Relaxed structures from a DFT study of the aqueous cleavage of the Si-N bond of Si(NH2)3-N(SiH3)2 (a cluster model of silicon nitride) by water (helped by F⁻); 3 further explicit waters

They can include metastable forms and fragments. Learned potentials proposed many of the starting structures.

The reactants' complex (1 F, 20 H, 4 N, 4 O and 3 Si atoms, charge -1, singlet), relaxed in B3LYP-D4 in a continuum of water:
32
pbc="F F F"
N -0.163 -1.792 1.06
Si -0.641 -0.292 0.344
N 0.125 0.919 1.314
N -0.084 -0.117 -1.27
N -2.379 -0.154 0.273
Si -3.126 1.277 -0.382
Si -3.382 -1.458 0.838
O 1.009 2.553 -1.769
F 3.433 1.642 -1.313
O 2.929 -0.853 -1.967
O 2.728 -1.815 0.727
O 2.98 0.921 1.16
H -0.263 -1.908 2.069
H -0.44 -2.657 0.596
H -0.015 0.833 2.322
H -0.071 1.886 1.051
H -0.705 -0.439 -2.012
H 0.879 -0.382 -1.494
H -2.102 2.343 -0.485
H -4.228 1.744 0.496
H -3.695 1.037 -1.734
H -3.222 -1.7 2.294
H -3.095 -2.729 0.127
H -4.793 -1.078 0.573
H 1.944 2.254 -1.611
H 0.488 1.733 -1.623
H 2.889 -1.293 -1.092
H 3.147 0.093 -1.752
H 2.929 -0.877 0.962
H 1.749 -1.872 0.85
H 1.991 0.952 1.215
H 3.184 1.23 0.234

The products' complex (1 F, 20 H, 4 N, 4 O and 3 Si atoms, charge -1, singlet), relaxed in B3LYP-D4 in a continuum of water:
32
pbc="F F F"
N 1.616 2.985 0.23
Si 0.405 1.44 -0.201
N -0.889 0.006 -0.842
N 1.24 1.274 -1.712
N 1.243 -2.034 0.529
Si 2.429 -2.278 -0.691
Si 0.291 -3.168 1.401
O 0.777 0.637 1.138
F -3.007 1.224 0.708
O -0.87 2.533 -0.125
O -1.407 0.134 2.581
O -4.508 0.589 -1.299
H 1.563 3.761 -0.436
H 1.362 3.362 1.146
H -0.485 -0.931 -0.753
H -1.732 0.04 -0.256
H 1.1 0.469 -2.316
H 2.164 1.67 -1.859
H 2.903 -3.686 -0.643
H 3.584 -1.365 -0.488
H 1.922 -2.031 -2.071
H -1.157 -3.085 1.062
H 0.398 -2.958 2.87
H 0.759 -4.54 1.076
H 1.09 -1.024 0.794
H -0.555 0.303 2.077
H -3.889 0.378 -2.013
H -1.729 2.126 0.158
H -1.2 0.12 -1.81
H 2.599 2.706 0.292
H -2.091 0.506 1.977
H -3.927 0.836 -0.524

An intermediate (1 F, 20 H, 4 N, 4 O and 3 Si atoms, charge -1, singlet), relaxed in B3LYP-D4 in a continuum of water:
32
pbc="F F F"
N 1.205 2.229 -1.045
Si 0.463 0.619 -0.004
N -0.142 -0.902 1.131
N 1.722 0.901 1.139
N -1.034 1.529 0.314
Si -2.334 1.374 -0.81
Si -1.086 2.522 1.727
O 0.468 -0.263 -1.344
F 1.706 -2.984 1.121
O 2.547 -2.007 -1.183
O -1.033 -2.299 -1.862
O -0.204 -4.302 -0.091
H 2.138 2.039 -1.421
H 0.603 2.416 -1.85
H -0.361 -0.64 2.096
H -0.996 -1.307 0.741
H 1.921 0.277 1.914
H 2.455 1.593 1.022
H -2.826 -0.027 -0.912
H -1.942 1.798 -2.181
H -3.471 2.225 -0.375
H -2.422 3.164 1.826
H -0.063 3.602 1.695
H -0.862 1.739 2.971
H -0.531 -3.619 -0.72
H -1.944 -2.022 -1.69
H 2.305 -2.419 -0.313
H 1.818 -1.342 -1.312
H 0.56 -1.673 1.169
H -0.463 -1.482 -1.635
H 0.534 -3.842 0.394
H 1.267 3.103 -0.513

An intermediate (1 F, 20 H, 4 N, 4 O and 3 Si atoms, charge -1, singlet), relaxed in B3LYP-D4 in a continuum of water:
32
pbc="F F F"
N 0.316 1.666 1.168
Si -0.374 0.637 -0.075
N -2.008 0.782 -0.615
N -1.216 -0.43 1.598
N 0.376 1.498 -1.501
Si -0.258 3.002 -2.04
Si 1.723 0.741 -2.265
O -1.129 -2.978 -1.058
F 1.245 -2.097 1.741
O -0.41 -4.052 1.451
O 2.475 0.187 2.335
O 0.473 -0.786 -0.369
H -0.201 1.817 2.033
H 0.69 2.556 0.848
H -2.811 0.391 -0.131
H -2.221 0.974 -1.589
H -0.467 -0.868 2.144
H -1.782 0.135 2.236
H 0.762 3.775 -2.798
H -1.438 2.862 -2.943
H -0.703 3.842 -0.896
H 1.405 -0.506 -3.011
H 2.857 0.449 -1.349
H 2.255 1.689 -3.29
H -1.811 -1.197 1.273
H -0.967 -3.442 -0.206
H 0.238 -3.307 1.618
H -1.101 -3.941 2.121
H 1.787 0.769 1.922
H 2.105 -0.716 2.179
H 0.797 -1.302 0.42
H -0.606 -2.153 -0.952
